Relaxed structures from a DFT study of an O vacancy holding one H in amorphous In-Ga-Zn oxide (In:Ga:Zn = 10:1:1)

They can include metastable forms and reference structures, such as a clean host or a free molecule. Learned potentials proposed many of the starting structures, and made any amorphous part.

A periodic cell (Ga6HIn60O104Zn6, charge +1), relaxed in r2SCAN:
177
Lattice="13.3636 0 0 0 13.3636 0 0 0 13.3636" pbc="T T T"
In 6.344 9.99 0.095
O 0.554 1.738 0.17
In 4.234 3.34 0.247
O 3.499 8.242 0.239
In 10.649 3.617 0.327
O 0.883 6.165 0.601
In 8.192 6.416 0.608
O 11.105 1.594 0.934
O 4.198 5.601 0.942
O 1.337 9.691 0.937
O 2.194 12.732 0.984
In 7.596 3.32 1.128
O 12.53 4.161 1.102
O 4.577 10.764 1.198
Zn 8.215 12.635 1.168
O 6.553 8.204 1.291
O 10.319 9.751 1.332
O 2.545 3.133 1.462
In 12.682 9.488 1.462
In 2.585 6.974 1.58
O 7.409 10.957 1.727
O 4.554 0.224 1.808
O 7.835 1.174 1.754
O 5.622 2.946 1.874
In 12.906 2.205 2.015
O 7.095 5.21 1.955
O 10.042 12.761 2.004
In 2.687 10.576 2.124
O 9.548 3.389 2.243
In 2.647 1.159 2.303
O 12.36 7.708 2.368
Zn 5.151 4.787 2.576
In 13.066 5.763 2.6
O 8.851 7.151 2.629
In 8.168 9.152 2.562
In 9.799 1.324 2.811
Zn 5.256 8.035 2.817
In 6.053 1.077 2.899
O 12.658 10.993 2.91
In 10.543 11.063 2.987
In 5.559 11.181 2.999
O 3.346 8.55 3.063
O 0.791 1.161 3.312
Zn 10.7 7.561 3.311
O 1.715 6.381 3.381
O 0.43 3.923 3.475
O 11.587 2.208 3.765
O 5.443 6.339 3.799
O 3.545 11.417 3.77
O 11.331 5.794 3.871
In 7.61 5.986 3.909
O 6.388 9.369 3.864
O 6.582 12.6 3.945
O 9.758 9.293 4.008
O 4.185 3.868 4.194
In 10.441 3.999 4.194
O 3.477 1.099 4.313
In 2.255 4.535 4.295
O 8.408 4.239 4.664
O 9.157 1.166 4.882
O 6.136 1.597 4.899
In 12.918 11.338 4.927
Ga 3.04 12.776 4.925
In 0.04 2.416 4.967
In 2.682 7.801 4.961
O 10.728 11.763 4.97
Ga 4.522 2.437 5.344
O 1.339 12.323 5.404
O 12.294 9.427 5.495
In 7.686 2.667 5.816
O 3.141 5.914 5.775
In 5.219 5.614 5.865
O 6.97 6.898 5.871
In 6.286 8.933 5.929
Ga 9.705 13.034 5.858
In 6.313 12.7 5.986
O 1.381 3.723 6.106
O 11.354 3.731 6.146
In 10.249 9.576 6.067
O 1.01 7.42 6.212
O 4.123 8.794 6.237
O 5.853 3.671 6.403
O 4.135 12.51 6.398
O 8.267 12.121 6.494
H 12.575 11.772 6.73
O 13.312 1.422 6.827
Ga 12.881 8.265 6.776
O 8.319 9.027 6.827
O 3.689 2.213 7.013
O 6.045 10.712 7.035
O 11.149 7.576 7.135
In 11.178 2.021 7.286
O 9.039 5.367 7.34
In 1.634 5.634 7.338
O 10.642 0.066 7.404
In 11.177 5.471 7.422
In 0.668 12.65 7.415
O 8.837 2.352 7.531
In 3.921 10.577 7.521
O 6.312 0.689 7.596
In 1.618 2.47 7.88
In 8.106 7.096 7.878
O 5.088 5.7 7.959
O 10.353 10.387 8.048
O 1.886 10.848 8.14
In 8.063 10.759 8.104
In 4.275 0.464 8.191
O 13.135 5.142 8.205
In 4.721 3.667 8.331
O 2.103 0.4 8.492
O 13.096 8.892 8.495
O 2.626 4.241 8.77
In 7.992 0.841 8.857
In 8.653 3.962 8.938
O 2.395 6.941 8.864
O 6.525 7.936 8.933
In 4.534 7.344 9.033
In 10.986 12.116 9.21
O 11.68 2.268 9.251
In 11.177 8.803 9.334
In 1.61 8.888 9.334
O 4.152 12.038 9.277
O 13.02 12.522 9.299
O 3.819 9.299 9.361
O 8.935 12.393 9.423
O 10.661 4.84 9.457
O 6.42 3.44 9.6
O 4.158 1.974 9.736
O 9.231 8 9.678
O 7.028 10.528 9.912
O 0.818 2.496 9.95
In 12.616 4.109 10.018
In 2.089 12.005 10.037
O 8.09 5.622 10.053
Zn 13.072 0.872 10.227
O 8.842 2.268 10.259
O 6.769 0.269 10.47
In 2.401 5.534 10.574
In 5.015 10.706 10.629
Ga 10.559 2.059 10.745
O 11.777 7.235 10.709
In 7.414 8.499 10.766
O 11.021 10.424 10.836
O 4.491 6.088 10.907
In 9.926 6.249 10.882
O 1.059 10.326 10.886
O 11.273 0.391 11.137
In 5.8 1.881 11.115
In 2.535 1.951 11.077
In 6.425 4.993 11.062
O 1.72 7.709 11.326
In 7.879 11.985 11.277
O 1.435 0.148 11.402
O 0.455 5.11 11.448
O 11.366 3.378 11.746
Zn 12.737 10.723 11.701
O 5.519 8.95 11.77
O 3.331 11.266 11.877
O 2.769 3.851 12.039
In 13.255 7.096 12.175
O 6.915 6.663 12.275
O 8.235 9.801 12.271
In 2.315 9.472 12.416
O 6.003 11.791 12.378
O 4.135 1.32 12.462
O 6.076 3.472 12.504
In 10.23 9.25 12.634
In 4.963 7.083 12.825
O 9.731 7.195 12.767
O 12.4 8.995 12.818
O 9.015 12.719 12.796
O 12.764 12.127 13.122
O 8.817 4.453 13.151
In 10.964 13.199 13.193
Ga 0.86 13.295 13.183
In 1.038 4.005 13.345
In 4.223 12.657 13.307

A periodic cell (Ga6HIn60O104Zn6, charge +1), relaxed in HSE06:
177
Lattice="13.3636 0 0 0 13.3636 0 0 0 13.3636" pbc="T T T"
O 0.458 1.82 0.08
In 6.385 9.996 0.103
In 4.242 3.312 0.213
In 10.653 3.612 0.333
O 3.436 8.221 0.288
O 0.889 6.12 0.575
In 8.17 6.413 0.617
O 11.098 1.598 0.938
O 4.218 5.584 0.939
O 1.333 9.817 0.944
O 2.237 12.93 0.878
O 12.519 4.167 1.103
In 7.628 3.317 1.184
O 4.602 10.718 1.197
Zn 8.256 12.637 1.17
O 6.563 8.217 1.314
O 10.418 9.774 1.312
O 2.556 3.07 1.389
In 12.695 9.484 1.474
In 2.596 6.84 1.573
O 7.436 10.956 1.745
O 4.636 0.127 1.836
O 7.86 1.173 1.772
O 5.642 2.919 1.838
In 12.909 2.218 1.997
O 7.106 5.2 1.984
O 10.059 12.766 2.026
In 2.808 10.299 2.183
In 2.688 1.145 2.294
O 9.564 3.367 2.278
O 12.386 7.699 2.368
Zn 5.153 4.741 2.585
In 13.056 5.743 2.593
O 8.823 7.168 2.645
In 8.12 9.154 2.629
In 9.822 1.316 2.829
Zn 5.295 7.992 2.847
In 6.087 1.076 2.898
O 12.641 10.966 2.943
In 10.546 11.06 2.981
In 5.565 11.262 2.96
O 3.367 8.429 3.101
O 0.805 1.17 3.262
Zn 10.698 7.555 3.268
O 1.699 6.354 3.377
O 0.433 3.91 3.469
O 11.61 2.208 3.774
O 11.317 5.776 3.824
O 5.467 6.29 3.827
O 3.557 11.35 3.756
In 7.62 5.972 3.922
O 6.351 9.403 3.872
O 9.75 9.305 4
O 6.582 12.609 3.991
O 4.107 3.803 4.12
In 10.457 3.99 4.205
O 3.478 1.034 4.298
In 2.228 4.537 4.32
O 8.43 4.26 4.691
O 9.16 1.166 4.881
O 6.135 1.647 4.868
In 0.085 2.363 4.924
In 12.908 11.334 4.931
Ga 3.044 12.71 4.905
In 2.676 7.774 5.003
O 10.699 11.743 4.983
Ga 4.501 2.432 5.309
O 1.343 12.283 5.404
O 12.291 9.448 5.549
In 7.671 2.69 5.804
O 3.144 5.894 5.784
In 5.232 5.661 5.903
O 6.961 6.945 5.879
In 6.275 8.96 5.922
Ga 9.687 13.036 5.858
In 6.306 12.663 6.015
O 1.364 3.713 6.103
In 10.247 9.61 6.066
O 11.281 3.757 6.178
O 1.005 7.412 6.223
O 4.114 8.801 6.232
O 5.818 3.705 6.366
O 4.13 12.469 6.394
O 8.261 12.117 6.519
H 12.544 11.842 6.703
O 13.309 1.426 6.792
Ga 12.874 8.255 6.799
O 8.32 9.057 6.832
O 3.692 2.205 6.987
O 11.149 7.567 7.134
O 6.039 10.695 7.062
In 11.194 2.031 7.271
O 10.607 0.102 7.403
O 9.008 5.413 7.391
In 11.15 5.482 7.439
In 1.626 5.632 7.355
In 0.676 12.628 7.411
O 8.775 2.377 7.527
In 3.914 10.563 7.538
O 6.294 0.656 7.599
In 1.62 2.461 7.853
In 8.114 7.153 7.885
O 5.055 5.713 7.972
O 10.354 10.387 8.062
In 8.065 10.765 8.125
In 4.259 0.45 8.167
O 13.124 5.16 8.194
O 1.889 10.844 8.16
In 4.716 3.667 8.299
O 2.1 0.394 8.457
O 13.098 8.858 8.522
O 2.632 4.237 8.748
In 7.99 0.85 8.842
In 8.634 3.983 8.942
O 2.388 6.938 8.886
O 6.533 7.892 8.999
In 4.531 7.343 9.067
O 11.683 2.301 9.232
In 10.97 12.127 9.192
O 4.152 12.035 9.285
O 12.985 12.541 9.265
In 11.178 8.813 9.358
In 1.606 8.888 9.367
O 3.824 9.293 9.362
O 8.928 12.402 9.423
O 10.665 4.857 9.456
O 6.387 3.477 9.589
O 4.159 1.963 9.698
O 9.233 7.999 9.685
O 0.828 2.511 9.906
O 7.035 10.53 9.932
In 12.619 4.126 9.996
In 2.107 12.004 10.041
O 8.112 5.581 10.144
Zn 13.066 0.889 10.193
O 8.846 2.282 10.223
O 6.8 0.304 10.479
In 2.407 5.508 10.555
In 5.019 10.702 10.643
Ga 10.558 2.101 10.722
O 11.762 7.253 10.745
In 7.425 8.502 10.795
O 4.468 6.107 10.927
In 9.934 6.253 10.891
O 1.065 10.354 10.891
O 11.03 10.412 10.854
In 2.549 1.963 11.031
O 11.262 0.437 11.121
In 5.792 1.899 11.082
In 6.401 5.009 11.073
O 1.444 0.181 11.343
O 1.721 7.751 11.34
In 7.871 12.013 11.279
O 0.466 5.124 11.414
O 11.337 3.422 11.737
Zn 12.742 10.742 11.723
O 5.523 8.96 11.799
O 3.342 11.251 11.882
O 2.76 3.842 12.009
In 13.275 7.101 12.163
O 6.871 6.659 12.314
O 8.251 9.78 12.286
O 4.154 1.317 12.424
In 2.289 9.498 12.444
O 6.006 11.786 12.383
O 6.045 3.477 12.464
In 10.253 9.234 12.649
In 4.929 7.117 12.827
O 9.7 7.196 12.772
O 12.441 8.988 12.828
O 9.043 12.688 12.791
Ga 0.862 0.027 13.127
O 12.779 12.209 13.08
O 8.818 4.441 13.217
In 10.972 13.236 13.161
In 1.018 3.977 13.302
In 4.212 12.66 13.306
